Relaxed structures from a DFT study of PF3 adsorbed on Rh(111)

They can include metastable forms and reference structures, such as a clean host or a free molecule. Learned potentials proposed many of the starting structures, and made any amorphous part.

A slab (F3PRh64), relaxed in rev-vdW-DF2 with the first 32 atoms held:
68
Lattice="10.7803 0 0 -5.3901 9.336 0 0 0 22.5" pbc="T T F"
Rh 0 1.556 6
Rh 2.695 1.556 6
Rh 5.39 1.556 6
Rh 8.085 1.556 6
Rh -1.347 3.89 6
Rh 1.347 3.89 6
Rh 4.043 3.89 6
Rh 6.738 3.89 6
Rh -2.695 6.224 6
Rh 0 6.224 6
Rh 2.695 6.224 6
Rh 5.39 6.224 6
Rh -4.043 8.558 6
Rh -1.348 8.558 6
Rh 1.348 8.558 6
Rh 4.043 8.558 6
Rh 1.347 0.778 8.2
Rh 4.043 0.778 8.2
Rh 6.738 0.778 8.2
Rh 9.433 0.778 8.2
Rh 0 3.112 8.2
Rh 2.695 3.112 8.2
Rh 5.39 3.112 8.2
Rh 8.085 3.112 8.2
Rh -1.347 5.446 8.2
Rh 1.347 5.446 8.2
Rh 4.043 5.446 8.2
Rh 6.738 5.446 8.2
Rh -2.695 7.78 8.2
Rh 0 7.78 8.2
Rh 2.695 7.78 8.2
Rh 5.39 7.78 8.2
Rh 2.692 0.01 10.366
Rh 5.382 0.01 10.367
Rh 8.079 0.004 10.364
Rh 10.774 0.004 10.364
Rh 1.347 2.339 10.366
Rh 4.037 2.348 10.381
Rh 6.727 2.341 10.364
Rh 9.427 2.337 10.364
Rh 0.002 4.67 10.366
Rh 2.697 4.667 10.38
Rh 5.375 4.665 10.381
Rh 8.073 4.67 10.367
Rh -1.353 7.005 10.364
Rh 1.347 7 10.366
Rh 4.038 7 10.365
Rh 6.727 7 10.366
Rh 2.675 1.546 12.529
Rh 5.394 1.543 12.53
Rh -0.013 1.559 12.53
Rh 8.079 1.56 12.531
Rh -1.356 3.895 12.529
Rh 1.316 3.894 12.532
Rh 6.751 3.893 12.53
Rh -2.701 6.231 12.53
Rh -0.013 6.231 12.53
Rh 2.676 6.25 12.531
Rh 5.389 6.247 12.529
Rh -4.051 8.563 12.529
Rh -1.356 8.56 12.53
Rh 1.339 8.563 12.529
Rh 4.034 8.568 12.53
Rh 4.035 3.895 12.709
P 4.019 3.905 14.847
F 4.012 2.535 15.631
F 2.829 4.595 15.62
F 5.204 4.59 15.632

A slab (F3PRh64), relaxed in rev-vdW-DF2 with the first 32 atoms held:
68
Lattice="10.7803 0 0 -5.3901 9.336 0 0 0 22.5" pbc="T T F"
Rh 0 1.556 6
Rh 2.695 1.556 6
Rh 5.39 1.556 6
Rh 8.085 1.556 6
Rh -1.347 3.89 6
Rh 1.347 3.89 6
Rh 4.043 3.89 6
Rh 6.738 3.89 6
Rh -2.695 6.224 6
Rh 0 6.224 6
Rh 2.695 6.224 6
Rh 5.39 6.224 6
Rh -4.043 8.558 6
Rh -1.348 8.558 6
Rh 1.348 8.558 6
Rh 4.043 8.558 6
Rh 1.347 0.778 8.2
Rh 4.043 0.778 8.2
Rh 6.738 0.778 8.2
Rh 9.433 0.778 8.2
Rh 0 3.112 8.2
Rh 2.695 3.112 8.2
Rh 5.39 3.112 8.2
Rh 8.085 3.112 8.2
Rh -1.347 5.446 8.2
Rh 1.347 5.446 8.2
Rh 4.043 5.446 8.2
Rh 6.738 5.446 8.2
Rh -2.695 7.78 8.2
Rh 0 7.78 8.2
Rh 2.695 7.78 8.2
Rh 5.39 7.78 8.2
Rh -0.005 0.014 10.381
Rh 2.684 0.006 10.364
Rh 5.384 0.003 10.364
Rh 8.084 0.005 10.365
Rh -1.346 2.333 10.38
Rh 1.332 2.332 10.381
Rh 4.03 2.336 10.367
Rh 6.74 2.336 10.366
Rh -0.005 4.666 10.365
Rh 2.685 4.665 10.366
Rh 5.385 4.671 10.364
Rh 8.085 4.666 10.366
Rh -1.353 7.005 10.364
Rh 1.341 7.006 10.364
Rh 4.039 7.012 10.367
Rh 6.729 7.012 10.367
Rh 2.709 1.56 12.529
Rh 5.384 1.561 12.529
Rh 8.055 1.56 12.533
Rh -1.367 3.916 12.53
Rh 1.347 3.912 12.53
Rh 4.037 3.896 12.53
Rh 6.725 3.897 12.53
Rh -2.704 6.231 12.529
Rh -0.009 6.233 12.53
Rh 2.686 6.227 12.53
Rh 5.382 6.226 12.53
Rh -4.039 8.545 12.532
Rh 4.023 8.547 12.527
Rh -1.354 8.562 12.53
Rh 1.335 8.561 12.53
Rh -0.007 1.56 12.707
P -0.02 1.566 14.844
F 10.211 0.308 15.623
F 1.337 1.727 15.632
F -0.844 2.667 15.617

A slab (F3PRh64), relaxed in rev-vdW-DF2 with the first 32 atoms held:
68
Lattice="10.7803 0 0 -5.3901 9.336 0 0 0 22.5" pbc="T T F"
Rh 0 1.556 6
Rh 2.695 1.556 6
Rh 5.39 1.556 6
Rh 8.085 1.556 6
Rh -1.347 3.89 6
Rh 1.347 3.89 6
Rh 4.043 3.89 6
Rh 6.738 3.89 6
Rh -2.695 6.224 6
Rh 0 6.224 6
Rh 2.695 6.224 6
Rh 5.39 6.224 6
Rh -4.043 8.558 6
Rh -1.348 8.558 6
Rh 1.348 8.558 6
Rh 4.043 8.558 6
Rh 1.347 0.778 8.2
Rh 4.043 0.778 8.2
Rh 6.738 0.778 8.2
Rh 9.433 0.778 8.2
Rh 0 3.112 8.2
Rh 2.695 3.112 8.2
Rh 5.39 3.112 8.2
Rh 8.085 3.112 8.2
Rh -1.347 5.446 8.2
Rh 1.347 5.446 8.2
Rh 4.043 5.446 8.2
Rh 6.738 5.446 8.2
Rh -2.695 7.78 8.2
Rh 0 7.78 8.2
Rh 2.695 7.78 8.2
Rh 5.39 7.78 8.2
Rh 2.69 0.009 10.366
Rh 5.384 0.003 10.368
Rh 8.08 0.001 10.364
Rh 10.774 0.004 10.366
Rh -1.351 2.338 10.364
Rh 1.348 2.342 10.366
Rh 4.033 2.342 10.363
Rh 6.729 2.339 10.364
Rh 0.002 4.673 10.363
Rh 2.688 4.672 10.384
Rh 5.378 4.672 10.363
Rh 8.079 4.672 10.368
Rh -1.348 7.002 10.366
Rh 1.345 6.998 10.363
Rh 4.036 6.997 10.366
Rh 6.728 7.002 10.366
Rh 2.688 1.535 12.525
Rh -0.013 1.562 12.531
Rh 5.383 1.562 12.531
Rh 8.075 1.562 12.527
Rh -1.354 3.891 12.53
Rh 6.729 3.893 12.531
Rh -2.705 6.228 12.53
Rh -0.034 6.244 12.525
Rh 5.405 6.241 12.525
Rh -4.051 8.563 12.528
Rh -1.356 8.565 12.53
Rh 1.343 8.564 12.53
Rh 4.032 8.566 12.531
Rh 1.321 3.888 12.598
Rh 4.051 3.884 12.6
Rh 2.685 6.248 12.598
P 2.699 4.667 14.446
F 2.687 3.308 15.306
F 3.879 5.342 15.306
F 1.524 5.355 15.303

A slab (F3PRh64), relaxed in rev-vdW-DF2 with the first 32 atoms held:
68
Lattice="10.7803 0 0 -5.3901 9.336 0 0 0 22.5" pbc="T T F"
Rh 0 1.556 6
Rh 2.695 1.556 6
Rh 5.39 1.556 6
Rh 8.085 1.556 6
Rh -1.347 3.89 6
Rh 1.347 3.89 6
Rh 4.043 3.89 6
Rh 6.738 3.89 6
Rh -2.695 6.224 6
Rh 0 6.224 6
Rh 2.695 6.224 6
Rh 5.39 6.224 6
Rh -4.043 8.558 6
Rh -1.348 8.558 6
Rh 1.348 8.558 6
Rh 4.043 8.558 6
Rh 1.347 0.778 8.2
Rh 4.043 0.778 8.2
Rh 6.738 0.778 8.2
Rh 9.433 0.778 8.2
Rh 0 3.112 8.2
Rh 2.695 3.112 8.2
Rh 5.39 3.112 8.2
Rh 8.085 3.112 8.2
Rh -1.347 5.446 8.2
Rh 1.347 5.446 8.2
Rh 4.043 5.446 8.2
Rh 6.738 5.446 8.2
Rh -2.695 7.78 8.2
Rh 0 7.78 8.2
Rh 2.695 7.78 8.2
Rh 5.39 7.78 8.2
Rh 2.683 0.002 10.367
Rh 5.392 0.002 10.365
Rh 1.338 2.332 10.366
Rh 4.037 2.337 10.364
Rh 6.738 2.332 10.366
Rh 9.428 2.332 10.365
Rh -0.006 4.672 10.364
Rh 2.692 4.678 10.367
Rh 5.382 4.678 10.367
Rh 8.079 4.671 10.364
Rh -1.353 7.005 10.364
Rh 1.347 7.007 10.365
Rh 4.038 7.016 10.38
Rh 6.727 7.008 10.364
Rh 2.697 9.334 10.38
Rh 5.375 9.334 10.38
Rh -0.001 1.577 12.53
Rh 2.69 1.562 12.53
Rh 5.378 1.563 12.53
Rh 8.066 1.581 12.53
Rh -1.356 3.899 12.53
Rh 1.339 3.893 12.53
Rh 4.034 3.892 12.53
Rh 6.729 3.897 12.529
Rh -2.701 6.228 12.53
Rh -0.012 6.227 12.53
Rh 2.676 6.213 12.527
Rh 5.393 6.212 12.532
Rh -4.029 8.562 12.529
Rh -1.354 8.562 12.529
Rh 1.318 8.562 12.533
Rh 4.035 8.562 12.708
P 4.027 8.565 14.845
F 8.655 0.371 15.624
F 3.417 7.336 15.624
F 5.394 8.654 15.628

A slab (F3PRh64), relaxed in rev-vdW-DF2 with the first 32 atoms held:
68
Lattice="10.7803 0 0 -5.3901 9.336 0 0 0 22.5" pbc="T T F"
Rh 0 1.556 6
Rh 2.695 1.556 6
Rh 5.39 1.556 6
Rh 8.085 1.556 6
Rh -1.347 3.89 6
Rh 1.347 3.89 6
Rh 4.043 3.89 6
Rh 6.738 3.89 6
Rh -2.695 6.224 6
Rh 0 6.224 6
Rh 2.695 6.224 6
Rh 5.39 6.224 6
Rh -4.043 8.558 6
Rh -1.348 8.558 6
Rh 1.348 8.558 6
Rh 4.043 8.558 6
Rh 1.347 0.778 8.2
Rh 4.043 0.778 8.2
Rh 6.738 0.778 8.2
Rh 9.433 0.778 8.2
Rh 0 3.112 8.2
Rh 2.695 3.112 8.2
Rh 5.39 3.112 8.2
Rh 8.085 3.112 8.2
Rh -1.347 5.446 8.2
Rh 1.347 5.446 8.2
Rh 4.043 5.446 8.2
Rh 6.738 5.446 8.2
Rh -2.695 7.78 8.2
Rh 0 7.78 8.2
Rh 2.695 7.78 8.2
Rh 5.39 7.78 8.2
Rh 2.689 0.003 10.368
Rh 10.777 0.002 10.368
Rh -1.349 2.34 10.367
Rh 1.342 2.339 10.361
Rh 4.033 2.34 10.366
Rh 6.731 2.338 10.36
Rh -2.695 4.672 10.366
Rh 0.001 4.675 10.375
Rh 2.684 4.674 10.372
Rh 5.38 4.673 10.366
Rh -1.352 7.004 10.359
Rh 1.342 6.997 10.375
Rh 4.036 7.004 10.361
Rh 6.732 7.006 10.368
Rh -0.003 9.334 10.366
Rh 2.689 9.334 10.367
Rh -0.008 1.56 12.529
Rh 2.687 1.563 12.528
Rh 5.383 1.561 12.527
Rh 8.079 1.56 12.528
Rh -1.379 3.884 12.534
Rh 4.056 3.882 12.534
Rh 6.729 3.894 12.527
Rh -2.703 6.228 12.528
Rh 5.38 6.228 12.528
Rh -4.048 8.561 12.533
Rh -1.355 8.563 12.528
Rh 1.337 8.588 12.534
Rh 4.036 8.563 12.529
Rh 1.341 3.884 12.596
Rh -0.021 6.236 12.604
Rh 2.697 6.232 12.596
P 1.336 5.447 14.462
F 0.157 4.768 15.318
F 2.514 4.768 15.318
F 1.337 6.808 15.317
